Relaxed crystal structures

Co2Ni5Al (I4/mmm), relaxed in r2SCAN:
{"group": "I4/mmm", "cell": {"a": 3.494, "c": 14.148}, "sites": [["Al", "2a", 0, 0, 0], ["Ni", "2b", 0, 0, 0.5], ["Ni", "8g", 0, 0.5, 0.1276], ["Co", "4e", 0, 0, 0.2501]]}

Co2Ni5Si (P4/mmm), relaxed in r2SCAN:
{"group": "P4/mmm", "cell": {"a": 3.467, "c": 7.026}, "sites": [["Co", "1a", 0, 0, 0], ["Co", "1c", 0.5, 0.5, 0], ["Ni", "4i", 0, 0.5, 0.2522], ["Ni", "1d", 0.5, 0.5, 0.5], ["Si", "1b", 0, 0, 0.5]]}
